Relaxed surfaces of CuZnGeO4 (C2221)

Miller indices refer to the conventional cell with roughly a = 8.2 Å, b = 8.7 Å, c = 8.1 Å. A slab's termination, or an adsorbate's site, needn't be the most stable one. Unless it was free, the lattice is the bulk crystal's, which may come from another functional.

A (010) slab with OH added as an adsorbate (8 Cu, 8 Ge, 1 H, 33 O and 8 Zn atoms, net moment 7 μB), relaxed in r2SCAN with the first 29 atoms held:
58
Lattice="8.1089 0 0 0 8.1547 0 0 0 22.8723" pbc="T T F"
O 5.306 3.323 6.408
Zn 3.937 2.221 6.698
O 0.819 2.97 6.719
O 3.317 5.094 6.738
O 7.067 1.276 6.848
O 5.016 6.95 6.838
Cu 0.908 1.014 6.882
O 6.943 4.923 6.868
Cu 3.043 7.028 6.862
Ge 7.155 3.086 7.028
Ge 5.12 5.167 7.037
O 2.915 0.818 7.153
O 1.077 7.253 7.19
Zn 1.951 4.163 7.778
Zn 6.102 8.137 7.925
O 3.116 2.83 8.852
O 7.04 3.144 8.897
O 5.133 4.978 8.902
Ge 1.034 7.124 8.999
Ge 3.02 0.98 9.148
Cu 7.146 5.104 9.087
O 1 5.274 9.082
O 1.169 0.877 9.238
O 4.913 1.057 9.216
Cu 5.06 3.038 9.155
O 2.897 7.264 9.229
O 7.246 7.078 9.269
Zn 0.008 2.112 10.189
Zn 4.063 6.043 10.184
O 0.895 7.08 11.043
O 6.93 0.898 11.084
O 3.195 1.057 11.156
Cu 0.971 5.121 11.227
Ge 7.103 7.159 11.222
O 5.223 7.263 11.201
O 5.02 2.843 11.34
Cu 3.075 3.028 11.325
Ge 5.096 0.987 11.392
O 7.112 5.308 11.404
O 1.057 3.176 11.478
O 2.973 4.997 11.47
Zn 1.95 8.118 12.415
Zn 5.992 4.062 12.541
O 7.335 7.437 13.049
O 5.311 0.835 13.252
Ge 0.969 3.093 13.326
Ge 3.033 5.126 13.316
Cu 7.183 1.079 13.419
O 0.927 1.265 13.517
O 2.977 6.913 13.544
O 7.264 2.952 13.608
O 2.759 3.331 13.624
O 4.805 5.159 13.648
Cu 4.993 7.101 13.748
O 1.01 4.948 13.752
Zn 7.737 6.031 14.328
O 6.353 6.728 15.35
H 5.93 6.111 15.954

A (010) slab (8 Cu, 8 Ge, 32 O and 8 Zn atoms, net moment 8 μB), relaxed in r2SCAN with the first 29 atoms held:
56
Lattice="8.1089 0 0 0 8.1547 0 0 0 22.8723" pbc="T T F"
O 5.306 3.323 6.408
Zn 3.937 2.221 6.698
O 0.819 2.97 6.719
O 3.317 5.094 6.738
O 7.067 1.276 6.848
O 5.016 6.95 6.838
Cu 0.908 1.014 6.882
O 6.943 4.923 6.868
Cu 3.043 7.028 6.862
Ge 7.155 3.086 7.028
Ge 5.12 5.167 7.037
O 2.915 0.818 7.153
O 1.077 7.253 7.19
Zn 1.951 4.163 7.778
Zn 6.102 8.137 7.925
O 3.116 2.83 8.852
O 7.04 3.144 8.897
O 5.133 4.978 8.902
Ge 1.034 7.124 8.999
Ge 3.02 0.98 9.148
Cu 7.146 5.104 9.087
O 1 5.274 9.082
O 1.169 0.877 9.238
O 4.913 1.057 9.216
Cu 5.06 3.038 9.155
O 2.897 7.264 9.229
O 7.246 7.078 9.269
Zn 0.008 2.112 10.189
Zn 4.063 6.043 10.184
O 6.95 0.892 11.145
O 3.191 1.077 11.104
O 5.223 7.279 11.135
Cu 1.003 5.119 11.219
O 0.857 7.099 11.161
Ge 7.073 7.177 11.227
O 5.054 2.883 11.29
Cu 3.091 3.053 11.287
Ge 5.087 1.032 11.374
O 1.077 3.177 11.471
O 2.985 5.014 11.476
O 7.168 5.326 11.523
Zn 2.047 0.018 12.45
Zn 6.004 3.993 12.596
O 5.132 0.903 13.183
O 6.967 7.337 13.222
Ge 1.063 2.989 13.336
Ge 3.098 5.07 13.345
Cu 7.095 1.126 13.513
O 0.96 1.207 13.537
O 2.887 3.233 13.503
O 3.009 6.88 13.53
Cu 4.961 7.141 13.489
O 7.368 3.06 13.635
O 4.872 5.186 13.653
Zn 7.989 5.935 13.676
O 1.248 4.831 13.964

A (010) slab (8 Cu, 8 Ge, 32 O and 8 Zn atoms, net moment 8 μB), relaxed in HSE06+D4 with the first 29 atoms held:
56
Lattice="8.1089 0 0 0 8.1547 0 0 0 22.8723" pbc="T T F"
O 5.306 3.323 6.408
Zn 3.937 2.221 6.698
O 0.819 2.97 6.719
O 3.317 5.094 6.738
O 7.067 1.276 6.848
O 5.016 6.95 6.838
Cu 0.908 1.014 6.882
O 6.943 4.923 6.868
Cu 3.043 7.028 6.862
Ge 7.155 3.086 7.028
Ge 5.12 5.167 7.037
O 2.915 0.818 7.153
O 1.077 7.253 7.19
Zn 1.951 4.163 7.778
Zn 6.102 8.137 7.925
O 3.116 2.83 8.852
O 7.04 3.144 8.897
O 5.133 4.978 8.902
Ge 1.034 7.124 8.999
Ge 3.02 0.98 9.148
Cu 7.146 5.104 9.087
O 1 5.274 9.082
O 1.169 0.877 9.238
O 4.913 1.057 9.216
Cu 5.06 3.038 9.155
O 2.897 7.264 9.229
O 7.246 7.078 9.269
Zn 0.008 2.112 10.189
Zn 4.063 6.043 10.184
O 6.946 0.889 11.124
O 3.194 1.074 11.081
O 0.854 7.098 11.134
O 5.232 7.282 11.112
Cu 1.013 5.119 11.186
Ge 7.079 7.181 11.208
Ge 5.086 1.024 11.336
O 5.043 2.87 11.258
Cu 3.089 3.045 11.265
O 1.088 3.184 11.441
O 2.986 5.004 11.448
O 7.175 5.331 11.503
Zn 2.036 0.016 12.425
Zn 5.985 3.978 12.547
O 5.138 0.909 13.138
O 6.969 7.34 13.187
Ge 1.068 3 13.292
Ge 3.1 5.077 13.3
Cu 4.958 7.152 13.443
Cu 7.096 1.138 13.468
O 0.954 1.226 13.49
O 2.886 3.249 13.479
O 3.017 6.876 13.482
O 7.376 3.082 13.588
O 4.872 5.192 13.601
Zn 7.897 5.859 13.629
O 1.242 4.841 13.865

A (010) slab with OH added as an adsorbate (8 Cu, 8 Ge, 1 H, 33 O and 8 Zn atoms, net moment 7 μB), relaxed in HSE06+D4 with the first 29 atoms held:
58
Lattice="8.1089 0 0 0 8.1547 0 0 0 22.8723" pbc="T T F"
O 5.306 3.323 6.408
Zn 3.937 2.221 6.698
O 0.819 2.97 6.719
O 3.317 5.094 6.738
O 7.067 1.276 6.848
O 5.016 6.95 6.838
Cu 0.908 1.014 6.882
O 6.943 4.923 6.868
Cu 3.043 7.028 6.862
Ge 7.155 3.086 7.028
Ge 5.12 5.167 7.037
O 2.915 0.818 7.153
O 1.077 7.253 7.19
Zn 1.951 4.163 7.778
Zn 6.102 8.137 7.925
O 3.116 2.83 8.852
O 7.04 3.144 8.897
O 5.133 4.978 8.902
Ge 1.034 7.124 8.999
Ge 3.02 0.98 9.148
Cu 7.146 5.104 9.087
O 1 5.274 9.082
O 1.169 0.877 9.238
O 4.913 1.057 9.216
Cu 5.06 3.038 9.155
O 2.897 7.264 9.229
O 7.246 7.078 9.269
Zn 0.008 2.112 10.189
Zn 4.063 6.043 10.184
O 0.889 7.083 11.021
O 6.924 0.896 11.053
O 3.2 1.059 11.135
Cu 0.965 5.127 11.202
Ge 7.102 7.163 11.193
O 5.227 7.271 11.193
Ge 5.1 0.99 11.349
O 5.011 2.838 11.316
Cu 3.071 3.028 11.295
O 2.965 4.99 11.449
O 7.113 5.327 11.419
O 1.06 3.184 11.455
Zn 1.95 8.115 12.373
Zn 5.98 4.065 12.503
O 7.362 7.477 13.013
O 5.342 0.843 13.209
Ge 0.967 3.101 13.286
Ge 3.031 5.124 13.278
Cu 7.19 1.089 13.366
O 0.909 1.276 13.47
O 2.968 6.904 13.504
O 7.266 2.938 13.56
O 2.747 3.334 13.594
O 4.793 5.163 13.606
O 1.01 4.944 13.71
Cu 4.98 7.1 13.719
Zn 7.761 6.066 14.271
O 6.344 6.73 15.287
H 5.935 6.116 15.899
